Relaxed surfaces of Th4CN3 (Pm-3m)

Miller indices refer to the conventional cell with roughly a = 5.2 Å. A slab's termination, or an adsorbate's site, needn't be the most stable one. Unless it was free, the lattice is the bulk crystal's, which may come from another functional.

A (100) slab (2 C, 6 N and 8 Th atoms), relaxed in RPBE with the first 8 atoms held:
16
Lattice="5.2511 0 0 0 5.2511 0 0 0 23.4966" pbc="T T F"
N 0 0 10.436
Th 2.626 0 10.436
Th 0 2.626 10.436
C 2.626 2.626 10.436
Th 0 0 13.061
N 2.626 0 13.061
N 0 2.626 13.061
Th 2.626 2.626 13.061
N 2.626 0 7.898
N 0 2.626 7.898
Th 2.626 2.626 7.917
Th 0 0 7.974
N 0 0 15.54
Th 2.626 0 15.583
Th 0 2.626 15.583
C 2.626 2.626 15.566

A (100) slab (2 C, 6 N and 8 Th atoms), relaxed in RPBE with the first 8 atoms held:
16
Lattice="5.2511 0 0 0 5.2511 0 0 0 23.4966" pbc="T T F"
N 2.626 0 6.648
N 0 2.626 6.648
Th 0 0 6.724
Th 2.626 2.626 6.667
N 0 0 9.186
Th 2.626 0 9.186
Th 0 2.626 9.186
C 2.626 2.626 9.186
Th 0 0 11.767
Th 2.626 2.626 11.787
N 2.626 0 12.024
N 0 2.626 12.024
N 0 0 14.241
C 2.626 2.626 14.286
Th 2.626 0 14.383
Th 0 2.626 14.383

A (100) slab (2 C, 6 N and 8 Th atoms), relaxed in RPBE with the first 8 atoms held:
16
Lattice="5.2511 0 0 0 5.2511 0 0 0 23.4966" pbc="T T F"
N 0 0 6.706
Th 2.626 0 6.663
Th 0 2.626 6.663
C 2.626 2.626 6.681
Th 0 0 9.186
N 2.626 0 9.186
N 0 2.626 9.186
Th 2.626 2.626 9.186
Th 2.626 0 11.767
Th 0 2.626 11.767
N 0 0 12.003
C 2.626 2.626 12.02
Th 0 0 14.329
N 2.626 0 14.312
N 0 2.626 14.312
Th 2.626 2.626 14.384

A (100) slab with H added as an adsorbate (2 C, 1 H, 6 N and 8 Th atoms), relaxed in RPBE with the first 8 atoms held:
17
Lattice="5.2511 0 0 0 5.2511 0 0 0 23.4966" pbc="T T F"
N 0 0 6.706
Th 2.626 0 6.663
Th 0 2.626 6.663
C 2.626 2.626 6.681
Th 0 0 9.186
N 2.626 0 9.186
N 0 2.626 9.186
Th 2.626 2.626 9.186
Th 2.63 0.005 11.815
Th 5.246 2.62 11.815
C 2.618 2.633 12.045
N 0.008 5.242 12.029
N 2.824 0.137 14.233
N 5.115 2.424 14.233
Th 5.248 0.003 14.433
Th 2.627 2.623 14.469
H 1.282 3.969 15.99

A (100) slab with H added as an adsorbate (2 C, 1 H, 6 N and 8 Th atoms), relaxed in RPBE with the first 8 atoms held:
17
Lattice="5.2511 0 0 0 5.2511 0 0 0 23.4966" pbc="T T F"
N 2.626 0 6.648
N 0 2.626 6.648
Th 0 0 6.724
Th 2.626 2.626 6.667
N 0 0 9.186
Th 2.626 0 9.186
Th 0 2.626 9.186
C 2.626 2.626 9.186
Th 2.626 2.626 11.833
Th 5.243 5.243 11.822
N 2.611 0.01 12.02
N 0.01 2.611 12.02
N 5.122 5.122 14.161
C 2.738 2.738 14.264
Th 2.62 0.028 14.495
Th 0.028 2.62 14.495
H 1.231 1.231 16.043

A (100) slab with H added as an adsorbate (2 C, 1 H, 6 N and 8 Th atoms), relaxed in RPBE with the first 8 atoms held:
17
Lattice="5.2511 0 0 0 5.2511 0 0 0 23.4966" pbc="T T F"
N 2.626 0 6.648
N 0 2.626 6.648
Th 0 0 6.724
Th 2.626 2.626 6.667
N 0 0 9.186
Th 2.626 0 9.186
Th 0 2.626 9.186
C 2.626 2.626 9.186
Th 0 0 11.737
Th 2.626 2.626 11.781
N 2.626 0 11.919
N 0 2.626 11.919
N 0 0 14.231
Th 2.626 0 14.296
Th 0 2.626 14.296
C 2.626 2.626 14.411
H 2.626 2.626 15.557
